Relaxed structures from a DFT study of these cases:
- N on O's site with added F near the interface of amorphous Al2O3 on amorphous InGaZnO4
- N on O's site near the interface of amorphous Al2O3 on amorphous InGaZnO4

They can include metastable forms and reference structures, such as a clean host or a free molecule. Learned potentials proposed many of the starting structures, and made any amorphous part.

A periodic cell (Al52FGa20In20NO157Zn20), relaxed in r2SCAN:
271
Lattice="11 0 0 0 11 0 0 0 25.6374" pbc="T T T"
O 7.555 9.462 0.229
O 0.273 9.903 0.24
Ga 8.294 3.74 0.306
In 2.56 3.939 0.48
Zn 6.95 0.24 0.708
Zn 3.548 0.535 0.696
O 5.696 7.169 0.67
In 9.399 9.085 1.036
Ga 5.679 5.282 1.073
O 8.946 5.323 1.094
In 3.568 7.497 1.09
O 5.826 3.223 1.178
In 10.928 6.135 1.173
O 1.38 7.708 1.155
O 3.824 5.368 1.325
O 9.087 2.66 1.605
Zn 10.99 2.893 1.638
O 3.322 9.813 1.617
O 0.397 0.966 1.733
O 3.077 2.203 1.651
Zn 1.446 9.639 1.844
O 0.913 4.482 2.183
O 5.795 0.29 2.372
O 8.744 10.619 2.422
O 9.607 7.549 2.531
Ga 5.757 2.126 2.582
O 6.369 5.548 2.866
Zn 8.416 5.823 2.942
Ga 10.318 0.315 3.051
O 4.264 7.689 3.097
Ga 2.808 2.039 3.442
Zn 8.822 2.9 3.491
O 0.349 9.742 3.48
In 4.225 9.883 3.512
O 0.998 6.719 3.731
O 7.132 2.115 3.818
O 4.559 2.701 3.902
Zn 4.942 4.71 3.962
Ga 1.299 4.877 3.978
Ga 10.688 7.998 3.967
In 7.316 10.931 4.099
O 2.88 0.388 4.194
O 9.341 4.567 4.248
O 1.577 3.014 4.34
Zn 2.825 7.123 4.261
In 6 7.323 4.282
O 10.063 1.479 4.45
O 5.978 9.389 4.481
O 3.166 5.196 4.582
O 7.897 6.905 4.981
Zn 1.541 10.219 5.017
O 2.89 8.849 5.095
O 8.699 10.066 5.435
Ga 5.681 2.462 5.508
O 6.139 4.268 5.529
Zn 0.094 2.961 5.639
O 10.604 8.165 5.768
O 6.528 0.912 5.916
O 0.822 4.921 5.917
In 8.258 5.003 5.946
O 5.01 6.841 6.113
In 9.695 0.568 6.412
In 2.762 4.106 6.427
O 4.12 2.413 6.614
In 8.609 8.251 6.569
Zn 0.239 6.559 6.712
O 0.735 10.788 6.691
In 3.825 8.321 6.897
Zn 2.721 0.969 7.037
O 9.694 2.643 6.998
O 1.473 2.528 7.132
O 4.066 10.437 7.231
Zn 5.641 5.42 7.351
O 9.368 6.324 7.358
O 1.68 7.723 7.556
In 6.307 10.834 7.629
O 7.41 4.464 7.78
O 6.999 8.819 7.785
Ga 0.738 9.328 7.835
O 8.389 0.448 8.084
O 3.973 4.57 8.102
In 8.048 2.58 8.488
O 6.043 1.94 8.637
Ga 4.358 2.721 8.592
O 10.054 9.091 8.606
In 0.227 3.038 8.747
Zn 8.531 5.542 9.005
O 4.115 8.37 8.999
O 3.249 1.188 9.091
Ga 3.811 10.273 9.139
O 5.878 6.124 9.252
O 1.876 9.807 9.292
Zn 2.162 7.678 9.511
O 9.429 3.821 9.594
In 6.247 8.15 9.637
O 10.881 1.202 9.691
O 5.633 10.456 9.675
O 1.679 3.921 9.916
In 9.316 10.897 9.897
Ga 4.507 5.295 10.131
Ga 9.949 7.963 10.148
Zn 1.595 0.512 10.166
O 8.335 7.062 10.219
O 0.429 6.955 10.311
O 4.447 3.434 10.403
Zn 6.095 1.234 10.514
O 8.049 1.474 10.559
O 3.075 6.442 10.662
Ga 2.779 3.033 11.199
O 9.809 9.442 11.302
In 1.135 5.374 11.495
In 9.318 2.76 11.583
O 2.157 1.4 11.741
O 5.75 8.555 11.678
Ga 4.058 7.631 11.845
O 3.246 9.415 11.853
O 5.07 5.99 11.989
Zn 7.889 6.252 12.03
O 0.075 3.597 12.13
O 5.272 1.145 12.213
O 8.374 4.428 12.397
Zn 4.989 10.268 12.409
O 2.665 4.287 12.502
O 10.099 1.157 12.899
N 6.183 6.19 13.018
Ga 0.956 1.27 13.131
Ga 9.8 9.021 13.134
O 8.393 7.838 13.209
Ga 2.246 9.126 13.398
Zn 3.958 5.207 13.482
O 3.297 7.354 13.513
O 0.54 8.278 13.454
O 0.491 5.615 13.593
Ga 6.535 8.07 13.584
Ga 5.9 1.941 13.687
F 5.305 3.664 13.802
Al 0.131 3.944 13.87
O 7.653 2.343 13.982
O 6.167 9.93 14.027
O 1.512 10.763 13.999
Al 8.078 4.092 14.074
O 1.101 2.587 14.38
Al 0.616 6.949 14.657
O 9.552 9.987 14.659
In 9.281 1.095 14.881
O 9.644 3.761 14.858
O 7.58 5.472 15.088
O 3.104 9.212 15.146
O 5.276 1.347 15.336
O 4.117 5.677 15.398
Al 3.664 7.502 15.393
O 5.726 7.561 15.394
Al 6.153 10.788 15.588
Al 5.87 5.707 15.73
O 1.97 6.72 15.72
O 10.21 7.211 15.663
Al 1.957 10.421 15.737
O 3.092 3.392 15.907
Al 9.846 8.96 16.084
O 7.761 0.279 16.195
Al 1.445 2.513 16.155
Al 2.492 5.038 16.193
Al 8.653 6.482 16.172
O 2.294 0.99 16.352
Al 4.615 2.697 16.408
O 0.74 4.243 16.42
O 8.218 8.243 16.44
O 0.484 9.633 16.437
O 10.588 1.843 16.492
O 5.815 4.037 16.601
Al 9.924 3.557 16.725
O 5.531 9.732 16.84
Al 6.526 8.193 16.957
O 8.112 2.759 17.224
O 8.994 5.087 17.234
O 3.928 7.652 17.347
O 6.751 6.306 17.359
Al 7.303 4.289 17.567
O 2.731 10.141 17.738
Al 7.882 1.105 17.767
O 2.608 5.21 17.948
Al 4.199 9.291 17.892
O 4.345 1.911 17.951
Al 0.984 9.544 18.149
Al 2.667 1.029 18.192
O 1.567 2.513 18.151
Al 2.754 6.868 18.424
O 10.317 3.446 18.569
Al 1.153 4.286 18.569
O 1.38 7.915 18.631
O 10.193 9.047 18.617
O 6.503 0.484 18.688
O 9.319 0.757 18.746
Al 10.897 1.744 18.707
O 6.721 8.432 18.744
O 0.862 0.159 18.896
O 0.116 5.713 18.909
Al 9.463 4.989 19.234
Al 7.207 6.72 19.158
O 7.448 4.674 19.314
Al 10.687 7.393 19.312
O 8.938 6.778 19.36
Al 5.141 1.464 19.499
O 4.56 9.312 19.675
Al 9.479 10.266 19.683
Al 6.388 9.922 19.816
O 3.376 0.846 19.914
O 3.474 6.732 20.024
O 1.858 4.232 20.348
O 5.956 6.341 20.367
O 0.428 1.87 20.513
O 5.992 2.756 20.484
O 7.994 10.121 20.538
Al 0.955 0.16 20.773
Al 6.158 4.575 20.783
Al 4.865 7.726 20.79
O 5.588 0.304 20.922
O 2.058 9.731 20.883
O 9.761 4.676 20.973
O 0.099 7.436 21.042
Al 3.759 10.423 20.988
Al 2.945 5.433 21.081
O 10.422 10.342 21.131
Al 1.299 2.99 21.476
O 6.215 8.727 21.51
O 4.379 4.532 21.646
Al 6.6 1.619 21.838
Al 0.064 5.742 21.836
Al 1.664 8.138 21.797
O 3.622 8.26 22.038
O 1.839 6.257 22.189
Al 7.596 9.583 22.17
O 8.261 2.307 22.268
O 7.181 4.819 22.311
Al 8.858 4.153 22.404
O 2.685 2.421 22.503
O 0.994 0.415 22.59
O 0.456 3.964 22.654
O 3.87 10.916 22.794
Al 4.141 3.326 22.917
Al 10.6 10.203 22.912
O 9.059 9.046 23.035
O 7.007 0.076 23.052
O 5.606 2.353 23.148
O 9.797 5.898 23.129
Al 2.468 0.832 23.331
O 0.76 8.816 23.3
O 5.022 6.429 23.612
Al 6.572 5.736 23.706
Al 4.143 7.901 23.657
Al 9.28 7.424 23.782
Al 5.355 10.817 23.771
Al 8.685 1.683 23.888
O 9.986 0.51 24.221
O 9.306 3.513 24.215
O 7.577 7.134 24.209
Al 0.086 3.942 24.337
O 5.354 9.11 24.279
O 4.053 3.457 24.685
O 2.828 8.032 24.792
O 2.149 0.533 24.996
Al 5.707 2.628 25.032
Al 1.042 8.371 25.031
O 6.683 4.586 25.096
O 7.495 1.94 25.204
O 0.983 5.154 25.224
Al 6.553 8.196 25.209
O 5.199 0.795 25.262
O 0.59 2.582 25.347
O 10.26 7.645 25.252
Al 0.437 0.743 25.503

A periodic cell (Al52FGa20In20NO157Zn20), relaxed in r2SCAN:
271
Lattice="11 0 0 0 11 0 0 0 25.6374" pbc="T T T"
O 7.575 9.467 0.218
Ga 8.288 3.749 0.33
O 0.276 9.905 0.252
In 2.566 3.924 0.495
Zn 6.934 0.237 0.643
Zn 3.557 0.499 0.666
O 5.707 7.178 0.667
Ga 5.687 5.289 1.093
O 8.968 5.31 1.136
In 3.575 7.489 1.06
O 1.385 7.7 1.131
In 9.408 9.061 1.053
O 5.85 3.2 1.183
In 10.948 6.125 1.182
O 3.831 5.37 1.303
O 3.096 2.166 1.622
O 9.076 2.637 1.605
Zn 10.973 2.872 1.64
O 3.35 9.764 1.573
O 0.416 0.956 1.75
Zn 1.473 9.615 1.842
O 0.941 4.433 2.171
O 5.811 0.218 2.32
O 9.648 7.523 2.544
O 8.817 10.559 2.468
Ga 5.804 2.053 2.558
O 6.391 5.513 2.878
Zn 8.458 5.784 3.005
Ga 10.386 0.268 3.09
O 4.313 7.65 3.083
Ga 2.854 1.964 3.412
Zn 8.826 2.839 3.506
O 0.414 9.693 3.502
In 4.3 9.823 3.459
O 1.039 6.661 3.688
O 7.176 1.976 3.788
O 4.604 2.605 3.884
Zn 5.023 4.61 4.004
Ga 1.36 4.818 3.957
Ga 10.744 7.949 3.976
O 2.92 0.292 4.119
In 7.395 10.832 4.112
Zn 2.861 7.065 4.21
O 1.656 2.949 4.347
O 9.354 4.476 4.297
In 6.02 7.242 4.329
O 10.113 1.419 4.498
O 3.228 5.143 4.543
O 6.031 9.312 4.471
O 7.941 6.818 4.978
Zn 1.628 10.149 5.029
O 2.953 8.759 5.105
Ga 5.714 2.316 5.502
O 6.229 4.093 5.499
O 8.778 9.981 5.479
Zn 0.083 2.925 5.609
O 10.675 8.057 5.783
O 6.604 0.794 5.92
O 0.862 4.833 5.87
In 8.214 4.91 5.983
O 5.127 6.721 6.217
In 2.805 3.941 6.332
In 9.774 0.488 6.473
O 4.145 2.22 6.575
In 8.681 8.148 6.586
Zn 0.28 6.438 6.715
O 0.832 10.672 6.721
In 3.876 8.203 6.888
O 9.67 2.6 7.014
Zn 2.737 0.862 7.078
O 1.464 2.439 7.124
O 4.147 10.309 7.254
O 9.408 6.207 7.376
O 1.753 7.563 7.592
In 6.377 10.684 7.616
Zn 5.599 5.391 7.651
O 7.049 8.661 7.797
O 7.362 4.441 7.857
Ga 0.838 9.188 7.858
O 3.961 4.409 7.976
O 8.428 0.349 8.11
In 8.036 2.518 8.51
O 6.068 1.778 8.643
Ga 4.429 2.656 8.562
O 10.145 8.999 8.607
In 0.188 3.021 8.697
O 4.189 8.215 8.993
O 3.328 1.085 9.098
Zn 8.553 5.485 9.055
Ga 3.888 10.131 9.145
O 1.98 9.687 9.295
O 10.941 1.12 9.533
Zn 2.344 7.403 9.511
O 9.421 3.776 9.631
O 5.909 5.932 9.641
In 6.279 8.012 9.674
O 5.725 10.224 9.705
O 1.56 3.949 9.929
In 9.375 10.879 9.931
Zn 1.62 0.44 10.003
Ga 10.03 7.901 10.144
O 8.378 7.052 10.221
O 4.433 3.338 10.382
O 0.547 6.925 10.37
Zn 6.225 0.977 10.512
O 8.123 1.472 10.538
Ga 4.721 5.13 10.84
O 3.359 6.474 10.892
Ga 2.723 3.024 11.048
O 9.815 9.385 11.29
O 2.125 1.363 11.637
In 1.085 5.339 11.613
In 9.215 2.85 11.678
O 5.89 7.984 11.926
O 3.25 9.552 11.89
Zn 7.636 6.343 12.021
Ga 4.06 7.808 11.986
O 5.431 1.147 12.153
O 0.028 3.597 12.293
O 2.816 4.342 12.317
O 8.372 4.631 12.397
Zn 3.759 0.342 12.469
O 5.706 5.24 12.485
O 10.063 1.117 12.798
Ga 0.868 1.359 13.046
Ga 9.72 9.035 13.115
O 8.26 7.864 13.187
Ga 2.162 9.127 13.409
O 3.15 7.452 13.504
O 0.449 8.328 13.47
F 3.696 2.044 13.641
Ga 5.803 2.209 13.577
O 7.676 2.336 13.75
N 5.716 4.278 13.676
O 0.507 5.654 13.66
Ga 6.591 8.519 13.688
O 1.607 10.873 13.899
Zn 3.656 4.122 13.965
Al 7.879 4.143 14.009
Al 0.062 4.018 14.096
O 6.342 10.228 14.087
O 1.054 2.581 14.362
O 9.501 10.052 14.6
Al 0.535 7.024 14.703
In 9.202 1.169 14.789
O 9.465 3.736 14.861
O 7.558 5.631 14.985
O 5.673 7.545 15.126
O 3.065 9.282 15.145
Al 5.741 5.57 15.267
Al 3.586 7.545 15.326
O 5.461 1.589 15.393
O 3.959 5.747 15.351
Al 6.229 10.982 15.635
O 10.122 7.323 15.679
Al 1.951 10.523 15.692
O 3.088 3.492 15.84
O 1.879 6.875 15.79
Al 1.373 2.568 16.131
O 0.676 4.327 16.088
Al 9.77 9.082 16.074
Al 2.379 5.163 16.169
Al 8.532 6.603 16.16
O 7.853 0.385 16.26
O 2.284 1.085 16.338
O 8.105 8.388 16.337
Al 4.627 2.786 16.439
O 0.444 9.764 16.376
O 10.549 1.929 16.516
O 5.765 4.176 16.523
Al 9.783 3.609 16.709
O 5.501 9.795 16.742
Al 6.423 8.208 16.877
O 8.971 5.194 17.189
O 8.032 2.908 17.252
O 6.812 6.428 17.335
O 3.961 7.715 17.304
Al 7.231 4.497 17.511
O 2.718 10.226 17.707
Al 7.87 1.248 17.797
Al 4.189 9.374 17.837
O 2.493 5.275 17.918
O 4.297 2.044 17.971
O 1.544 2.649 18.084
Al 0.965 9.638 18.083
Al 2.632 1.119 18.178
Al 2.731 6.948 18.365
O 10.314 3.561 18.523
O 6.457 0.582 18.643
Al 10.87 1.837 18.648
O 1.362 8.011 18.585
O 10.168 9.153 18.558
Al 1.125 4.359 18.696
O 6.657 8.531 18.686
O 0.855 0.259 18.842
O 9.294 0.887 18.783
O 0.096 5.801 18.922
Al 7.19 6.846 19.13
Al 9.418 5.095 19.201
O 7.429 4.788 19.283
O 8.924 6.895 19.343
Al 10.675 7.494 19.286
Al 5.121 1.565 19.497
O 4.52 9.4 19.638
Al 9.458 10.359 19.653
Al 6.356 10.005 19.772
O 3.337 0.944 19.9
O 3.448 6.783 19.97
O 5.942 6.43 20.346
O 1.859 4.283 20.382
O 0.436 1.959 20.458
O 6.001 2.839 20.473
O 7.969 10.183 20.491
Al 0.947 0.241 20.733
Al 4.835 7.804 20.74
Al 6.169 4.664 20.768
O 5.564 0.391 20.888
O 9.743 4.748 20.934
O 2.049 9.807 20.866
Al 3.742 10.516 20.948
O 0.091 7.527 21.016
Al 2.944 5.511 21.081
O 10.414 10.418 21.094
Al 1.285 3.027 21.501
O 6.177 8.812 21.467
O 4.373 4.6 21.639
Al 6.603 1.687 21.829
Al 0.035 5.819 21.799
Al 1.653 8.209 21.782
O 3.599 8.268 22.016
Al 7.582 9.633 22.125
O 1.803 6.311 22.168
O 8.273 2.358 22.263
O 7.187 4.873 22.302
Al 8.879 4.219 22.396
O 0.98 0.51 22.548
O 2.683 2.486 22.518
O 0.39 3.987 22.646
O 3.857 10.958 22.76
Al 4.145 3.393 22.918
Al 10.592 10.264 22.88
O 6.984 0.115 23.008
O 9.045 9.09 22.989
O 5.612 2.42 23.134
O 9.772 5.956 23.088
Al 2.459 0.876 23.316
O 0.756 8.889 23.286
O 5.019 6.445 23.621
Al 4.136 7.914 23.635
Al 6.572 5.758 23.718
Al 5.344 10.83 23.73
Al 9.264 7.475 23.762
Al 8.706 1.738 23.884
O 9.989 0.534 24.207
O 9.303 3.555 24.232
O 7.572 7.164 24.2
Al 0.089 3.938 24.346
O 5.349 9.128 24.259
O 4.057 3.481 24.689
O 2.815 8.041 24.762
O 2.143 0.523 24.971
Al 5.707 2.646 25.025
Al 1.035 8.392 25.013
O 6.687 4.606 25.111
O 5.192 0.808 25.219
O 7.495 1.947 25.184
O 0.989 5.148 25.224
O 10.26 7.658 25.228
Al 6.547 8.216 25.204
O 0.586 2.571 25.347
Al 0.441 0.735 25.512

A periodic cell (Al52FGa20In20NO157Zn20, charge -1, net moment 1 μB), relaxed in r2SCAN:
271
Lattice="11 0 0 0 11 0 0 0 25.6374" pbc="T T T"
O 7.597 9.486 0.236
Ga 8.299 3.747 0.334
O 0.291 9.917 0.251
In 2.577 3.941 0.505
Zn 6.922 0.249 0.651
Zn 3.581 0.521 0.678
O 5.729 7.187 0.672
Ga 5.704 5.298 1.097
O 8.984 5.314 1.119
In 3.593 7.509 1.077
O 1.401 7.711 1.125
In 9.428 9.086 1.087
O 5.869 3.216 1.186
In 10.962 6.136 1.173
O 3.848 5.386 1.307
O 3.099 2.188 1.627
O 9.077 2.64 1.617
O 3.369 9.778 1.57
Zn 10.977 2.875 1.653
O 0.415 0.959 1.763
Zn 1.495 9.632 1.843
O 0.942 4.444 2.166
O 5.787 0.266 2.286
O 9.674 7.517 2.542
O 8.848 10.551 2.542
Ga 5.826 2.078 2.573
O 6.413 5.528 2.878
Zn 8.473 5.781 2.992
Ga 10.423 0.278 3.147
O 4.349 7.679 3.081
Ga 2.873 1.989 3.423
Zn 8.867 2.815 3.532
O 0.446 9.69 3.502
In 4.341 9.856 3.456
O 1.101 6.681 3.671
O 7.183 2.002 3.82
O 4.622 2.64 3.889
Zn 5.03 4.654 4.008
Ga 1.359 4.834 3.956
Ga 10.783 7.936 3.97
O 2.939 0.309 4.106
In 7.486 10.887 4.229
O 1.647 2.958 4.34
O 9.36 4.492 4.27
Zn 2.925 7.075 4.258
In 6.084 7.301 4.304
O 6.104 9.369 4.417
O 10.108 1.42 4.546
O 3.226 5.14 4.538
O 7.971 6.849 5.016
Zn 1.665 10.138 5.026
O 3.015 8.786 5.113
Ga 5.711 2.355 5.524
O 6.204 4.152 5.538
Zn 0.096 2.896 5.634
O 8.826 10.06 5.635
O 10.696 8.052 5.761
O 0.845 4.851 5.856
O 6.619 0.853 5.98
In 8.29 4.93 5.988
O 5.075 6.757 6.098
In 2.783 3.975 6.337
O 4.117 2.257 6.558
In 9.843 0.496 6.718
Zn 0.31 6.464 6.741
In 8.738 8.187 6.67
O 0.899 10.68 6.719
In 3.906 8.225 6.934
Zn 2.729 0.864 7.08
O 9.682 2.619 7.051
O 1.469 2.483 7.151
O 4.15 10.334 7.281
Zn 5.638 5.355 7.396
O 9.436 6.196 7.388
O 1.789 7.585 7.589
In 6.402 10.755 7.695
O 7.408 4.41 7.824
O 7.018 8.717 7.776
Ga 0.84 9.194 7.858
O 3.969 4.456 7.974
O 8.436 0.367 8.317
In 8.022 2.527 8.55
Ga 4.381 2.677 8.541
O 10.137 8.859 8.481
O 6.022 1.834 8.631
In 0.206 3.039 8.755
Zn 8.52 5.492 9.048
O 4.18 8.257 9.044
O 3.31 1.115 9.088
Ga 3.868 10.147 9.175
O 10.948 1.012 9.267
O 5.896 6.072 9.277
O 1.944 9.705 9.319
Zn 2.239 7.527 9.576
O 9.439 3.797 9.673
In 6.304 8.115 9.675
O 5.685 10.33 9.744
Zn 1.616 0.512 9.989
O 1.606 3.849 10.047
Ga 9.967 7.877 10.084
O 8.302 7.033 10.224
In 9.383 0.126 10.307
O 4.457 3.416 10.351
Ga 4.68 5.267 10.368
O 0.458 6.864 10.37
Zn 6.058 1.116 10.556
O 7.926 1.652 10.599
O 3.178 6.371 10.788
Ga 2.845 3.004 11.19
O 9.735 9.316 11.252
In 1.129 5.288 11.64
O 2.233 1.31 11.663
In 9.119 2.942 11.728
O 3.256 9.329 11.825
O 5.908 8.318 11.886
Zn 7.436 6.365 12.035
Ga 4.217 7.507 11.981
O 5.38 5.814 12.055
O 10.069 0.954 12.209
O 5.186 1.32 12.21
O 0 3.484 12.345
Zn 3.857 0.019 12.502
O 8.151 4.634 12.465
O 2.722 4.156 12.599
Ga 0.777 1.234 12.837
Ga 9.738 8.95 13.08
O 8.229 7.834 13.234
Ga 2.103 8.936 13.254
Zn 4.288 4.795 13.448
O 0.41 8.12 13.364
O 3.189 7.265 13.461
O 0.404 5.541 13.634
O 1.216 10.609 13.644
Ga 6.025 1.958 13.685
O 7.92 2.159 13.71
Ga 6.6 8.614 13.67
N 5.883 3.842 14.007
Al 0.033 3.898 14.135
Al 7.806 4.101 14.112
O 6.388 10.337 14.108
F 3.413 0.552 14.298
O 0.599 2.168 14.419
O 9.501 10.016 14.555
Al 0.541 6.903 14.662
In 9.375 1.105 14.88
O 9.406 3.765 14.94
O 2.912 9.153 15.027
O 7.521 5.64 15.054
O 5.7 7.644 15.165
Al 3.561 7.499 15.291
Al 1.984 10.625 15.297
O 4.091 5.708 15.358
O 5.549 1.555 15.482
Al 5.827 5.74 15.715
O 1.915 6.706 15.698
O 10.187 7.293 15.685
Al 6.286 10.968 15.719
O 3.049 3.339 15.789
O 0.697 4.21 15.955
Al 1.346 2.48 16.133
Al 2.462 5.013 16.062
Al 8.613 6.581 16.113
Al 9.841 9.071 16.071
O 7.932 0.324 16.321
O 0.489 9.788 16.275
O 2.116 0.956 16.398
Al 4.608 2.77 16.406
O 8.172 8.339 16.361
O 10.487 1.91 16.657
O 5.729 4.159 16.716
Al 9.742 3.586 16.754
O 5.519 9.788 16.775
Al 6.488 8.257 16.877
O 8.93 5.197 17.228
O 8.031 2.876 17.312
O 6.667 6.426 17.328
O 3.917 7.704 17.261
Al 7.235 4.42 17.613
Al 7.9 1.211 17.842
O 2.491 5.226 17.836
O 4.278 1.982 17.939
Al 4.208 9.332 17.861
O 2.796 10.232 17.853
Al 1.04 9.678 17.959
O 1.541 2.632 18.089
Al 2.625 1.071 18.176
Al 2.693 6.909 18.3
O 10.328 3.587 18.541
O 1.355 8.02 18.488
O 10.174 9.167 18.479
O 6.463 0.566 18.652
Al 10.872 1.831 18.653
Al 1.153 4.341 18.687
O 6.689 8.528 18.687
O 0.842 0.238 18.848
O 9.292 0.901 18.866
O 0.132 5.814 18.902
Al 7.188 6.841 19.139
Al 9.455 5.128 19.204
Al 10.705 7.524 19.228
O 7.44 4.821 19.33
O 8.936 6.911 19.309
Al 5.108 1.564 19.48
Al 9.497 10.334 19.643
O 4.562 9.38 19.667
Al 6.379 10.002 19.784
O 3.333 0.973 19.937
O 3.424 6.781 19.924
O 1.875 4.277 20.373
O 5.93 6.438 20.35
O 0.447 1.949 20.465
O 5.998 2.851 20.455
O 8.001 10.15 20.488
Al 0.969 0.226 20.72
Al 4.83 7.809 20.74
Al 6.157 4.675 20.792
O 5.581 0.399 20.887
O 9.754 4.779 20.933
O 2.083 9.8 20.881
Al 3.758 10.533 20.942
O 0.117 7.541 20.971
Al 2.944 5.523 21.062
O 10.444 10.386 21.092
Al 1.296 3.024 21.499
O 6.192 8.806 21.489
O 4.372 4.617 21.641
Al 6.606 1.702 21.819
Al 0.039 5.846 21.786
Al 1.667 8.21 21.773
O 3.606 8.222 22.024
Al 7.601 9.634 22.128
O 1.799 6.307 22.158
O 8.279 2.372 22.255
O 7.201 4.887 22.306
Al 8.896 4.228 22.395
O 1 0.499 22.545
O 2.688 2.494 22.533
O 0.385 3.98 22.638
O 3.873 10.953 22.76
Al 4.147 3.409 22.926
Al 10.612 10.264 22.879
O 7.001 0.126 23.003
O 9.061 9.099 23.001
O 5.622 2.446 23.124
O 9.79 5.981 23.085
Al 2.474 0.875 23.318
O 0.766 8.877 23.285
O 5.035 6.439 23.64
Al 4.157 7.91 23.645
Al 6.593 5.768 23.729
Al 5.361 10.831 23.726
Al 9.283 7.49 23.778
Al 8.714 1.742 23.875
O 10.002 0.545 24.199
O 9.312 3.564 24.226
O 7.591 7.175 24.212
Al 0.101 3.937 24.342
O 5.371 9.132 24.264
O 4.07 3.496 24.695
O 2.836 8.053 24.767
O 2.158 0.539 24.978
Al 5.722 2.662 25.023
Al 1.052 8.4 25.018
O 6.703 4.609 25.111
O 5.2 0.826 25.199
O 7.507 1.957 25.178
O 1.004 5.152 25.213
O 10.271 7.674 25.243
Al 6.572 8.231 25.219
O 0.585 2.577 25.356
Al 0.453 0.745 25.521
